Relaxed point defects in Fe2Co (P-3m1)

Each is one defect in a periodic cell, named by the atoms that it adds and removes. Nearby atoms may have rearranged, and its site needn't be the most stable one. Unless it was free, the lattice is the bulk crystal's, which may come from another functional.

Cu in place of one Fe atom (Co24CuFe47, net moment 170.6 μB), relaxed in r2SCAN:
72
Lattice="8.0205 0 -4.9175 -4.0102 6.9459 -4.9175 4.0102 6.9459 4.9175" pbc="T T T"
Fe 4.01 6.946 -7.364
Co 4.011 4.631 -6.557
Co 2.005 8.103 -6.557
Co 6.015 8.104 -6.557
Fe 2.006 5.788 -5.74
Fe 6.015 5.789 -5.74
Fe 4.009 9.26 -5.74
Fe 2.005 3.473 -4.917
Fe 6.015 3.472 -4.917
Fe -0.001 6.947 -4.917
Fe 4.01 6.946 -4.911
Fe 6.017 10.419 -4.917
Fe 6.004 1.164 -4.091
Fe 0.002 4.63 -4.094
Fe 4.009 4.631 -4.093
Fe 8.02 4.633 -4.094
Fe -1.994 8.111 -4.091
Fe 2.006 8.105 -4.093
Fe 6.016 8.102 -4.093
Fe 4.009 11.575 -4.094
Fe 8.021 11.563 -4.091
Co 4.005 2.315 -3.276
Co 8.02 2.305 -3.285
Co -2.014 5.794 -3.285
Co 2.004 5.789 -3.278
Co 6.015 5.787 -3.278
Co 0.003 9.266 -3.276
Co 4.012 9.262 -3.278
Co 8.023 9.257 -3.276
Co 6.025 12.739 -3.285
Fe 4.01 0 -2.459
Fe -2.005 3.473 -2.459
Fe 2.004 3.474 -2.459
Fe 6.014 3.473 -2.459
Fe 0.001 6.947 -2.459
Fe 4.01 6.946 -2.459
Fe 8.02 6.944 -2.459
Fe 2.007 10.419 -2.459
Fe 6.016 10.417 -2.459
Co 1.996 1.153 -1.632
Co -0.003 4.635 -1.642
Co 4.009 4.63 -1.639
Co 8.018 4.626 -1.642
Co 2.005 8.105 -1.639
Co 6.017 8.103 -1.639
Co 10.034 8.098 -1.632
Co 0.001 11.587 -1.632
Co 4.016 11.577 -1.642
Fe -0.001 2.328 -0.826
Fe 4.012 2.317 -0.823
Fe 2.005 5.789 -0.825
Fe 6.015 5.787 -0.825
Fe 10.015 5.781 -0.826
Fe 0 9.259 -0.823
Fe 4.011 9.261 -0.825
Fe 8.019 9.262 -0.823
Fe 2.017 12.728 -0.826
Cu 0 0 0
Fe 2.004 3.473 -0.001
Fe 6.015 3.473 0
Fe 0 6.946 0
Fe 4.01 6.946 -0.006
Fe 8.021 6.945 -0.001
Fe 2.006 10.42 -0.001
Fe 4.011 4.631 0.822
Fe 2.005 8.102 0.822
Fe 6.014 8.104 0.822
Co 2.006 5.788 1.64
Co 6.016 5.789 1.64
Co 4.009 9.261 1.64
Fe 4.01 6.946 2.446
Fe 2.005 3.473 2.459

Cu in place of one Co atom (Co23CuFe48, net moment 171 μB), relaxed in r2SCAN:
72
Lattice="8.0205 0 -4.9175 -4.0102 6.9459 -4.9175 4.0102 6.9459 4.9175" pbc="T T T"
Fe 4.01 6.927 -7.368
Co 4.013 4.624 -6.552
Co 2.014 8.108 -6.564
Co 6.007 8.108 -6.564
Fe 2.005 5.787 -5.74
Fe 6.015 5.787 -5.74
Fe 4.01 9.261 -5.726
Fe 8.021 0.011 -4.909
Fe 2.006 3.472 -4.918
Fe 6.025 3.467 -4.909
Fe 0.009 6.944 -4.922
Fe 4.011 6.945 -4.915
Fe 6.016 10.42 -4.915
Fe 5.994 1.145 -4.101
Fe 0.001 4.63 -4.095
Fe 4.01 4.63 -4.094
Fe 8.02 4.656 -4.101
Fe -1.983 8.091 -4.101
Fe 2.007 8.104 -4.093
Fe 6.015 8.105 -4.093
Fe 4.009 11.575 -4.093
Fe 8.021 11.577 -4.094
Co 4.008 2.314 -3.279
Cu 8.02 2.315 -3.29
Co -2.003 5.787 -3.279
Co 2.006 5.788 -3.279
Co 6.013 5.79 -3.278
Co 0.002 9.262 -3.278
Co 4.01 9.261 -3.275
Co 8.021 9.262 -3.279
Co 6.015 12.732 -3.278
Fe -2.005 3.472 -2.458
Fe 2.005 3.473 -2.458
Fe 5.999 3.482 -2.451
Fe 0.002 6.946 -2.46
Fe 4.01 6.947 -2.457
Fe 8.02 6.947 -2.46
Fe -1.989 10.428 -2.451
Fe 2.006 10.419 -2.457
Fe 6.015 10.418 -2.457
Co 2.007 1.157 -1.639
Co 0 4.632 -1.639
Co 4.004 4.632 -1.634
Co 8.02 4.621 -1.646
Co 2.005 8.104 -1.638
Co 6.015 8.103 -1.638
Co 10.024 8.103 -1.639
Co 0.004 11.582 -1.634
Co 4.011 11.576 -1.638
Fe 0 2.315 -0.85
Fe 4.009 2.316 -0.822
Fe 2.005 5.789 -0.822
Fe 6.014 5.789 -0.822
Fe 10.027 5.789 -0.822
Fe 0.002 9.262 -0.822
Fe 4.01 9.261 -0.823
Fe 8.02 9.261 -0.822
Fe 2.006 12.734 -0.822
Fe 1.995 3.468 0.008
Fe 6.014 3.473 0.002
Fe 4.009 6.945 0
Fe 8.015 6.939 -0.004
Fe -0.003 6.954 -0.004
Fe 2.005 10.42 0
Fe 4.009 4.631 0.824
Fe 2.005 8.105 0.822
Fe 6.014 8.103 0.822
Co 2.005 5.791 1.639
Co 6.015 5.788 1.639
Co 4.01 9.261 1.63
Fe 4.011 6.946 2.459
Fe 8.02 6.944 2.458
